Relaxed structures: I4/mmm TiAl3(001) on C2/c Ba2ZnO3(001)

9 cells of TiAl3(001) on 4 of Ba2ZnO3(001), with [010] along [010]; the film is strained by +1.4% and −1.0% in the plane and +0.0% along its normal. The learned potential PET-MAD placed the film on the substrate, for up to three pairs of terminations. DFT then relaxed up to 6 Å on each side of the interface, with the rest of the substrate held and the rest of the film rigid, and the same atoms of each slab alone.

The interface (81 Al, 48 Ba, 72 O, 27 Ti and 24 Zn atoms), relaxed in r2SCAN+rVV10:
252
Lattice="0 11.3282 0 -11.6056 0 0 0 0 44.8" pbc="T T F"
O -10.901 4.355 7.138
O -5.098 4.355 7.138
O -7.999 10.02 7.138
O -2.196 10.02 7.138
Ba -8.427 4.28 7.453
Ba -2.624 4.28 7.453
Ba -11.329 9.944 7.453
Ba -5.526 9.944 7.453
O -8.69 1.947 8.302
O -2.887 1.947 8.302
O -11.592 7.611 8.302
O -5.789 7.611 8.302
Zn -8.353 0.021 8.471
Zn -2.55 0.021 8.471
Ba -11.277 2.322 8.513
Ba -5.474 2.322 8.513
Zn -11.254 5.685 8.471
Zn -5.451 5.685 8.471
Ba -8.376 7.986 8.513
Ba -2.573 7.986 8.513
O -6.741 4.572 9.631
O -0.938 4.572 9.631
O -9.6 5.615 9.597
O -3.797 5.615 9.597
O -9.642 10.236 9.631
O -3.84 10.236 9.631
O -6.698 11.279 9.597
O -0.895 11.279 9.597
Zn -8.001 5.649 10.716
Zn -2.198 5.649 10.716
Zn -10.902 11.313 10.716
Zn -5.099 11.313 10.716
Ba -8.02 2.306 10.901
Ba -2.217 2.306 10.901
Ba -10.921 7.97 10.901
Ba -5.118 7.97 10.901
O -10.65 1.919 11.113
O -4.847 1.919 11.113
O -7.749 7.583 11.113
O -1.946 7.583 11.113
Ba -10.914 4.479 11.823
Ba -5.111 4.479 11.823
Ba -8.013 10.143 11.823
Ba -2.21 10.143 11.823
O -8.167 4.546 12.357
O -2.364 4.546 12.357
O -11.068 10.21 12.357
O -5.266 10.21 12.357
O -7.858 1.118 13.219
O -2.055 1.118 13.219
O -10.759 6.782 13.219
O -4.957 6.782 13.219
Ba -10.905 1.177 13.732
Ba -5.103 1.177 13.732
Ba -8.004 6.841 13.732
Ba -2.201 6.841 13.732
O -11.204 3.725 14.454
O -5.401 3.725 14.454
O -8.303 9.389 14.454
O -2.5 9.389 14.454
Ba -8.001 3.339 14.702
Ba -2.198 3.339 14.702
Ba -10.902 9.003 14.702
Ba -5.099 9.003 14.702
Zn -10.913 5.641 14.835
Zn -5.11 5.641 14.835
Zn -8.012 11.305 14.835
Zn -2.209 11.305 14.835
O -9.273 1.077 15.922
O -3.471 1.077 15.922
O -9.273 5.631 15.922
O -3.471 5.631 15.922
O -6.372 6.741 15.922
O -0.569 6.741 15.922
O -6.372 11.295 15.922
O -0.569 11.295 15.922
Zn -7.634 5.641 17.009
Zn -1.831 5.641 17.009
Zn -10.535 11.305 17.009
Zn -4.733 11.305 17.009
Ba -10.546 3.339 17.142
Ba -4.743 3.339 17.142
Ba -7.645 9.003 17.142
Ba -1.842 9.003 17.142
O -7.343 3.725 17.389
O -1.54 3.725 17.389
O -10.244 9.389 17.389
O -4.442 9.389 17.389
Ba -7.642 1.177 18.112
Ba -1.839 1.177 18.112
Ba -10.543 6.841 18.112
Ba -4.74 6.841 18.112
O -10.689 1.118 18.625
O -4.886 1.118 18.625
O -7.787 6.782 18.625
O -1.985 6.782 18.625
O -10.38 4.546 19.486
O -4.577 4.546 19.486
O -7.478 10.21 19.486
O -1.676 10.21 19.486
Ba -7.681 4.464 20.04
Ba -1.907 4.46 20.006
Ba -4.726 10.146 20.004
Ba -10.508 10.173 20.028
O -7.88 1.919 20.692
O -1.961 1.883 20.715
O -4.933 7.559 20.748
O -10.786 7.656 20.68
Ba -10.636 2.353 20.835
Ba -4.814 2.331 20.917
Ba -7.61 7.956 20.916
Ba -1.825 7.974 20.922
Zn -7.649 0.015 21.12
Zn -10.588 5.734 21.069
Zn -4.783 5.638 21.173
Zn -1.782 11.311 21.154
O -0.356 4.732 22.081
O -5.98 0.023 22.17
O -8.975 5.813 22.209
O -3.159 10.251 22.184
O -6.074 4.558 22.259
O -8.939 10.284 22.281
O -0.188 11.192 22.429
O -3.242 5.694 22.455
Zn -4.315 0.223 23.21
O -9.954 2.189 23.206
O -3.927 2.089 23.284
Zn -10.011 0.278 23.391
Ba -1.401 2.267 23.442
Zn -7.328 5.687 23.359
Zn -1.49 5.791 23.38
O -6.86 7.533 23.372
Ba -4.362 7.865 23.426
Ba -10.177 8.065 23.352
Ba -7.384 2.222 23.493
O -1.073 7.675 23.45
Ba -10.292 4.453 24.107
Ba -6.992 9.917 24.208
Ba -1.638 10.015 24.284
Ba -4.38 4.241 24.413
O -7.802 4.425 24.876
O -1.264 4.473 24.884
O -8.588 0.389 24.962
O -4.476 10.712 24.962
Ti -4.463 0.088 26.7
Ti -8.057 4.236 26.715
Ti -0.998 4.24 26.728
Ti -8.554 0.435 26.777
Al -10.376 9.749 26.954
Al -2.672 2.146 27.062
Al -10.43 2.429 27.113
Al -6.323 6.162 27.122
Al -2.747 6.178 27.128
Ti -0.657 7.883 27.143
Ti -0.658 0.37 27.191
Al -6.337 2.151 27.173
Al -10.322 5.981 27.194
Ti -8.404 7.893 27.186
Ti -4.553 8.057 27.221
Ti -4.522 4.151 27.289
Al -6.579 9.823 27.437
Al -2.507 9.768 27.424
Al -10.367 0.425 29.188
Al -8.402 2.303 29.158
Al -0.7 2.302 29.188
Al -6.432 4.154 29.233
Al -2.646 4.16 29.24
Al -8.377 6.039 29.209
Al -0.695 6.034 29.205
Al -10.342 7.89 29.219
Al -8.5 9.8 29.249
Al -6.505 0.398 29.293
Al -2.549 0.394 29.274
Al -4.521 2.241 29.255
Al -10.347 4.172 29.279
Al -4.542 6.062 29.287
Al -6.48 7.916 29.299
Al -2.594 7.905 29.307
Al -4.535 9.824 29.295
Al -0.59 9.814 29.263
Al -8.433 0.396 31.358
Al -4.535 0.383 31.376
Al -0.653 0.397 31.378
Ti -10.334 2.297 31.355
Ti -6.486 2.258 31.372
Ti -2.605 2.267 31.379
Al -8.393 4.156 31.354
Al -4.544 4.152 31.382
Al -0.685 4.153 31.352
Ti -10.342 6.016 31.375
Ti -6.48 6.041 31.399
Ti -2.601 6.043 31.399
Al -8.419 7.925 31.378
Al -4.545 7.938 31.402
Al -0.654 7.925 31.374
Ti -10.337 9.829 31.375
Ti -6.489 9.842 31.386
Ti -2.595 9.829 31.399
Al -10.343 0.384 33.508
Al -6.474 0.384 33.508
Al -2.606 0.384 33.508
Al -8.408 2.27 33.519
Al -4.54 2.27 33.519
Al -0.671 2.27 33.519
Al -10.343 4.16 33.508
Al -6.474 4.16 33.508
Al -2.606 4.16 33.508
Al -8.408 6.046 33.519
Al -4.54 6.046 33.519
Al -0.671 6.046 33.519
Al -10.343 7.936 33.508
Al -6.474 7.936 33.508
Al -2.606 7.936 33.508
Al -8.408 9.823 33.519
Al -4.54 9.823 33.519
Al -0.671 9.823 33.519
Al -10.343 2.271 35.599
Al -6.474 2.271 35.599
Al -2.606 2.271 35.599
Al -10.343 6.047 35.599
Al -6.474 6.047 35.599
Al -2.606 6.047 35.599
Al -10.343 9.823 35.599
Al -6.474 9.823 35.599
Al -2.606 9.823 35.599
Ti -8.407 0.382 35.659
Ti -4.538 0.382 35.659
Ti -0.67 0.382 35.659
Ti -8.407 4.158 35.659
Ti -4.538 4.158 35.659
Ti -0.67 4.158 35.659
Ti -8.407 7.934 35.659
Ti -4.538 7.934 35.659
Ti -0.67 7.934 35.659
Al -10.344 0.385 37.697
Al -6.476 0.385 37.697
Al -2.607 0.385 37.697
Al -8.407 2.271 37.698
Al -4.539 2.271 37.698
Al -0.67 2.271 37.698
Al -10.344 4.161 37.697
Al -6.476 4.161 37.697
Al -2.607 4.161 37.697
Al -8.407 6.048 37.698
Al -4.539 6.048 37.698
Al -0.67 6.048 37.698
Al -10.344 7.937 37.697
Al -6.476 7.937 37.697
Al -2.607 7.937 37.697
Al -8.407 9.824 37.698
Al -4.539 9.824 37.698
Al -0.67 9.824 37.698

The strained slab of I4/mmm TiAl3(001) alone (81 Al and 27 Ti atoms), relaxed in r2SCAN+rVV10:
108
Lattice="0 11.3282 0 -11.6056 0 0 0 0 24" pbc="T T F"
Ti -8.387 0.391 6.747
Ti -4.519 0.391 6.747
Ti -0.65 0.391 6.747
Al -10.321 2.279 6.658
Al -6.453 2.279 6.658
Al -2.584 2.279 6.658
Ti -8.387 4.167 6.747
Ti -4.519 4.167 6.747
Ti -0.65 4.167 6.747
Al -10.321 6.055 6.658
Al -6.453 6.055 6.658
Al -2.584 6.055 6.658
Ti -8.387 7.943 6.747
Ti -4.519 7.943 6.747
Ti -0.65 7.943 6.747
Al -10.321 9.831 6.658
Al -6.453 9.831 6.658
Al -2.584 9.831 6.658
Al -10.321 0.391 8.829
Al -6.453 0.391 8.829
Al -2.584 0.391 8.829
Al -8.387 2.279 8.829
Al -4.518 2.279 8.829
Al -0.65 2.279 8.829
Al -10.321 4.167 8.829
Al -6.453 4.167 8.829
Al -2.584 4.167 8.829
Al -8.387 6.055 8.829
Al -4.518 6.055 8.829
Al -0.65 6.055 8.829
Al -10.321 7.943 8.829
Al -6.453 7.943 8.829
Al -2.584 7.943 8.829
Al -8.387 9.831 8.829
Al -4.518 9.831 8.829
Al -0.65 9.831 8.829
Al -8.387 0.391 10.952
Al -4.518 0.391 10.952
Al -0.65 0.391 10.952
Ti -10.321 2.279 11.005
Ti -6.453 2.279 11.005
Ti -2.584 2.279 11.005
Al -8.387 4.167 10.952
Al -4.518 4.167 10.952
Al -0.65 4.167 10.952
Ti -10.321 6.055 11.005
Ti -6.453 6.055 11.005
Ti -2.584 6.055 11.005
Al -8.387 7.943 10.952
Al -4.518 7.943 10.952
Al -0.65 7.943 10.952
Ti -10.321 9.831 11.005
Ti -6.453 9.831 11.005
Ti -2.584 9.831 11.005
Al -10.322 0.392 13.12
Al -6.453 0.392 13.12
Al -2.584 0.392 13.12
Al -8.387 2.279 13.131
Al -4.518 2.279 13.131
Al -0.65 2.279 13.131
Al -10.322 4.168 13.12
Al -6.453 4.168 13.12
Al -2.584 4.168 13.12
Al -8.387 6.055 13.131
Al -4.518 6.055 13.131
Al -0.65 6.055 13.131
Al -10.322 7.945 13.12
Al -6.453 7.945 13.12
Al -2.584 7.945 13.12
Al -8.387 9.831 13.131
Al -4.518 9.831 13.131
Al -0.65 9.831 13.131
Al -10.321 2.279 15.211
Al -6.453 2.279 15.211
Al -2.584 2.279 15.211
Al -10.321 6.055 15.211
Al -6.453 6.055 15.211
Al -2.584 6.055 15.211
Al -10.321 9.831 15.211
Al -6.453 9.831 15.211
Al -2.584 9.831 15.211
Ti -8.386 0.39 15.272
Ti -4.517 0.39 15.272
Ti -0.649 0.39 15.272
Ti -8.386 4.166 15.272
Ti -4.517 4.166 15.272
Ti -0.649 4.166 15.272
Ti -8.386 7.942 15.272
Ti -4.517 7.942 15.272
Ti -0.649 7.942 15.272
Al -10.323 0.393 17.31
Al -6.454 0.393 17.31
Al -2.586 0.393 17.31
Al -8.386 2.28 17.31
Al -4.518 2.28 17.31
Al -0.649 2.28 17.31
Al -10.323 4.169 17.31
Al -6.454 4.169 17.31
Al -2.586 4.169 17.31
Al -8.386 6.056 17.31
Al -4.518 6.056 17.31
Al -0.649 6.056 17.31
Al -10.323 7.946 17.31
Al -6.454 7.946 17.31
Al -2.586 7.946 17.31
Al -8.386 9.832 17.31
Al -4.518 9.832 17.31
Al -0.649 9.832 17.31

The interface (81 Al, 48 Ba, 72 O, 27 Ti and 24 Zn atoms), relaxed in r2SCAN+rVV10:
252
Lattice="0 11.3282 0 -11.6056 0 0 0 0 44.8" pbc="T T F"
O -10.901 4.355 7.049
O -5.098 4.355 7.049
O -7.999 10.02 7.049
O -2.196 10.02 7.049
Ba -8.427 4.28 7.364
Ba -2.624 4.28 7.364
Ba -11.329 9.944 7.364
Ba -5.526 9.944 7.364
O -8.69 1.947 8.213
O -2.887 1.947 8.213
O -11.592 7.611 8.213
O -5.789 7.611 8.213
Zn -8.353 0.021 8.382
Zn -2.55 0.021 8.382
Ba -11.277 2.322 8.424
Ba -5.474 2.322 8.424
Zn -11.254 5.685 8.382
Zn -5.451 5.685 8.382
Ba -8.376 7.986 8.424
Ba -2.573 7.986 8.424
O -6.741 4.572 9.541
O -0.938 4.572 9.541
O -9.6 5.615 9.508
O -3.797 5.615 9.508
O -9.642 10.236 9.541
O -3.84 10.236 9.541
O -6.698 11.279 9.508
O -0.895 11.279 9.508
Zn -8.001 5.649 10.626
Zn -2.198 5.649 10.626
Zn -10.902 11.313 10.626
Zn -5.099 11.313 10.626
Ba -8.02 2.306 10.811
Ba -2.217 2.306 10.811
Ba -10.921 7.97 10.811
Ba -5.118 7.97 10.811
O -10.65 1.919 11.024
O -4.847 1.919 11.024
O -7.749 7.583 11.024
O -1.946 7.583 11.024
Ba -10.914 4.479 11.733
Ba -5.111 4.479 11.733
Ba -8.013 10.143 11.733
Ba -2.21 10.143 11.733
O -8.167 4.546 12.268
O -2.364 4.546 12.268
O -11.068 10.21 12.268
O -5.266 10.21 12.268
O -7.858 1.118 13.13
O -2.055 1.118 13.13
O -10.759 6.782 13.13
O -4.957 6.782 13.13
Ba -10.905 1.177 13.642
Ba -5.103 1.177 13.642
Ba -8.004 6.841 13.642
Ba -2.201 6.841 13.642
O -11.204 3.725 14.365
O -5.401 3.725 14.365
O -8.303 9.389 14.365
O -2.5 9.389 14.365
Ba -8.001 3.339 14.613
Ba -2.198 3.339 14.613
Ba -10.902 9.003 14.613
Ba -5.099 9.003 14.613
Zn -10.913 5.641 14.746
Zn -5.11 5.641 14.746
Zn -8.012 11.305 14.746
Zn -2.209 11.305 14.746
O -9.273 1.077 15.832
O -3.471 1.077 15.832
O -9.273 5.631 15.832
O -3.471 5.631 15.832
O -6.372 6.741 15.832
O -0.569 6.741 15.832
O -6.372 11.295 15.832
O -0.569 11.295 15.832
Zn -7.634 5.641 16.919
Zn -1.831 5.641 16.919
Zn -10.535 11.305 16.919
Zn -4.733 11.305 16.919
Ba -10.546 3.339 17.052
Ba -4.743 3.339 17.052
Ba -7.645 9.003 17.052
Ba -1.842 9.003 17.052
O -7.343 3.725 17.3
O -1.54 3.725 17.3
O -10.244 9.389 17.3
O -4.442 9.389 17.3
Ba -7.642 1.177 18.023
Ba -1.839 1.177 18.023
Ba -10.543 6.841 18.023
Ba -4.74 6.841 18.023
O -10.689 1.118 18.535
O -4.886 1.118 18.535
O -7.787 6.782 18.535
O -1.985 6.782 18.535
O -10.38 4.546 19.397
O -4.577 4.546 19.397
O -7.478 10.21 19.397
O -1.676 10.21 19.397
Ba -7.644 4.474 19.942
Ba -1.85 4.468 19.912
Ba -10.564 10.143 19.919
Ba -4.759 10.165 19.944
O -7.873 1.953 20.612
O -10.746 7.587 20.611
O -4.95 7.607 20.614
O -2.059 1.917 20.655
Ba -7.655 7.972 20.79
Ba -1.891 8 20.778
Ba -10.542 2.305 20.85
Ba -4.756 2.313 20.855
Zn -7.666 0.041 21.01
Zn -10.542 5.67 21.022
Zn -4.766 5.683 21.02
Zn -1.854 0.01 21.079
O -9.011 10.319 22.046
O -6.043 0.05 22.147
O -6.04 4.601 22.126
O -0.233 4.563 22.084
O -3.152 5.645 22.139
O -8.973 5.66 22.231
O -3.171 10.28 22.179
O -0.278 0.055 22.315
Zn -1.431 5.838 23.069
O -6.88 7.643 23.224
O -1.069 7.723 23.188
Zn -10.145 0.122 23.322
Zn -4.412 0.11 23.325
O -9.804 2.018 23.337
O -4.006 1.995 23.342
Zn -7.27 5.77 23.276
Ba -10.158 7.947 23.309
Ba -4.387 7.951 23.346
Ba -7.285 2.283 23.395
Ba -1.492 2.37 23.352
Ba -7.316 9.957 24.041
Ba -10.192 4.346 24.224
Ba -4.394 4.345 24.203
Ba -1.449 9.953 24.166
O -1.606 4.866 24.721
O -7.373 4.501 24.774
O -9.917 10.15 24.828
O -4.803 10.168 24.815
Al -1.578 5.817 26.234
Al -7.354 4.627 26.565
Al -9.736 10.132 26.629
Al -4.917 10.124 26.619
Al -9.252 6.639 26.996
Al -5.455 6.6 27.035
Al -7.362 0.497 27.109
Al -5.52 2.526 27.133
Al -3.092 8.003 27.1
Al -11.384 0.864 27.159
Al -3.355 0.89 27.198
Al -9.223 2.54 27.156
Al -1.552 2.764 27.199
Al -11.596 8.022 27.154
Al -7.355 8.623 27.18
Al -1.577 10.225 27.342
Al -3.599 4.537 27.378
Al -11.138 4.592 27.367
Ti -9.331 0.722 29.112
Ti -5.398 0.719 29.12
Ti -9.204 4.572 29.083
Ti -5.528 4.565 29.097
Al -7.362 6.549 29.106
Ti -9.357 8.392 29.081
Ti -5.363 8.39 29.063
Al -7.364 2.583 29.176
Ti -1.561 4.596 29.169
Al -11.273 10.225 29.223
Al -3.453 10.225 29.245
Ti -1.561 0.815 29.278
Al -11.205 2.675 29.277
Al -3.525 2.67 29.301
Al -11.196 6.458 29.319
Al -3.531 6.455 29.293
Ti -1.56 8.318 29.316
Al -7.364 10.221 29.342
Al -11.224 0.792 31.32
Al -7.366 0.795 31.311
Al -3.502 0.788 31.327
Al -9.287 2.675 31.294
Al -5.443 2.673 31.296
Al -1.561 2.696 31.323
Al -11.21 4.555 31.335
Al -7.365 4.57 31.256
Al -3.517 4.561 31.335
Al -1.56 6.43 31.327
Al -9.282 6.459 31.283
Al -5.443 6.456 31.282
Al -11.233 8.348 31.331
Al -7.362 8.319 31.305
Al -3.494 8.342 31.328
Al -9.306 10.219 31.289
Al -5.422 10.219 31.292
Al -1.559 10.235 31.347
Ti -11.232 2.675 33.424
Ti -7.363 2.675 33.424
Ti -3.494 2.675 33.424
Ti -11.232 6.451 33.424
Ti -7.363 6.451 33.424
Ti -3.494 6.451 33.424
Ti -11.232 10.227 33.424
Ti -7.363 10.227 33.424
Ti -3.494 10.227 33.424
Al -9.299 0.787 33.487
Al -5.43 0.787 33.487
Al -1.562 0.787 33.487
Al -9.299 4.563 33.487
Al -5.43 4.563 33.487
Al -1.562 4.563 33.487
Al -9.299 8.339 33.487
Al -5.43 8.339 33.487
Al -1.562 8.339 33.487
Al -11.233 0.787 35.621
Al -7.364 0.787 35.621
Al -3.496 0.787 35.621
Al -9.3 2.673 35.63
Al -5.432 2.673 35.63
Al -1.563 2.673 35.63
Al -11.233 4.564 35.621
Al -7.364 4.564 35.621
Al -3.496 4.564 35.621
Al -9.3 6.449 35.63
Al -5.432 6.449 35.63
Al -1.563 6.449 35.63
Al -11.233 8.34 35.621
Al -7.364 8.34 35.621
Al -3.496 8.34 35.621
Al -9.3 10.225 35.63
Al -5.432 10.225 35.63
Al -1.563 10.225 35.63
Ti -9.3 0.781 37.669
Ti -5.431 0.781 37.669
Ti -1.562 0.781 37.669
Ti -9.3 4.557 37.669
Ti -5.431 4.557 37.669
Ti -1.562 4.557 37.669
Ti -9.3 8.333 37.669
Ti -5.431 8.333 37.669
Ti -1.562 8.333 37.669
Al -11.234 2.67 37.775
Al -7.365 2.67 37.775
Al -3.497 2.67 37.775
Al -11.234 6.446 37.775
Al -7.365 6.446 37.775
Al -3.497 6.446 37.775
Al -11.234 10.222 37.775
Al -7.365 10.222 37.775
Al -3.497 10.222 37.775

The strained slab of I4/mmm TiAl3(001) alone (81 Al and 27 Ti atoms), relaxed in r2SCAN+rVV10:
108
Lattice="0 11.3282 0 -11.6056 0 0 0 0 24" pbc="T T F"
Al -11.229 0.814 6.695
Al -7.361 0.815 6.695
Al -3.492 0.814 6.695
Al -9.295 2.702 6.698
Al -5.426 2.702 6.698
Al -1.557 2.702 6.698
Al -11.229 4.591 6.695
Al -7.361 4.59 6.695
Al -3.492 4.591 6.695
Al -9.294 6.478 6.698
Al -5.426 6.478 6.698
Al -1.557 6.478 6.698
Al -11.229 8.367 6.695
Al -7.361 8.367 6.695
Al -3.492 8.367 6.695
Al -9.294 10.254 6.698
Al -5.426 10.254 6.698
Al -1.557 10.254 6.698
Ti -9.295 0.814 8.692
Ti -5.427 0.814 8.692
Ti -1.558 0.814 8.692
Ti -9.295 4.59 8.692
Ti -5.427 4.59 8.692
Ti -1.558 4.59 8.692
Ti -9.295 8.367 8.692
Ti -5.427 8.367 8.692
Ti -1.558 8.367 8.692
Al -11.229 2.703 8.794
Al -7.361 2.703 8.794
Al -3.492 2.703 8.794
Al -11.229 6.479 8.794
Al -7.361 6.479 8.794
Al -3.492 6.479 8.794
Al -11.229 10.255 8.794
Al -7.361 10.255 8.794
Al -3.492 10.255 8.794
Al -9.296 2.703 10.845
Al -5.428 2.703 10.845
Al -1.559 2.703 10.845
Al -9.296 6.479 10.845
Al -5.428 6.479 10.845
Al -1.559 6.479 10.845
Al -9.296 10.255 10.845
Al -5.428 10.255 10.845
Al -1.559 10.255 10.845
Al -11.23 0.815 10.853
Al -7.362 0.815 10.853
Al -3.493 0.815 10.853
Al -11.23 4.591 10.853
Al -7.362 4.591 10.853
Al -3.493 4.591 10.853
Al -11.23 8.367 10.853
Al -7.362 8.367 10.853
Al -3.493 8.367 10.853
Al -9.298 0.815 13.027
Al -5.429 0.815 13.027
Al -1.561 0.815 13.027
Ti -11.231 2.703 12.963
Ti -7.362 2.703 12.963
Ti -3.494 2.703 12.963
Al -9.298 4.591 13.027
Al -5.429 4.591 13.027
Al -1.561 4.591 13.027
Ti -11.231 6.479 12.963
Ti -7.362 6.479 12.963
Ti -3.494 6.479 12.963
Al -9.298 8.367 13.027
Al -5.429 8.367 13.027
Al -1.561 8.367 13.027
Ti -11.231 10.255 12.963
Ti -7.362 10.255 12.963
Ti -3.494 10.255 12.963
Al -11.232 0.816 15.161
Al -7.364 0.816 15.161
Al -3.495 0.816 15.161
Al -9.3 2.701 15.169
Al -5.431 2.701 15.169
Al -1.562 2.701 15.169
Al -11.232 4.592 15.161
Al -7.364 4.592 15.161
Al -3.495 4.592 15.161
Al -9.3 6.477 15.169
Al -5.431 6.477 15.169
Al -1.562 6.477 15.169
Al -11.232 8.368 15.161
Al -7.364 8.368 15.161
Al -3.495 8.368 15.161
Al -9.3 10.253 15.169
Al -5.431 10.253 15.169
Al -1.562 10.253 15.169
Ti -9.299 0.809 17.209
Ti -5.43 0.809 17.209
Ti -1.562 0.809 17.209
Ti -9.299 4.585 17.209
Ti -5.43 4.585 17.209
Ti -1.562 4.585 17.209
Ti -9.299 8.362 17.209
Ti -5.43 8.362 17.209
Ti -1.562 8.362 17.209
Al -11.233 2.699 17.314
Al -7.364 2.699 17.314
Al -3.496 2.699 17.314
Al -11.233 6.474 17.314
Al -7.364 6.474 17.314
Al -3.496 6.474 17.314
Al -11.233 10.251 17.314
Al -7.364 10.251 17.314
Al -3.496 10.251 17.314
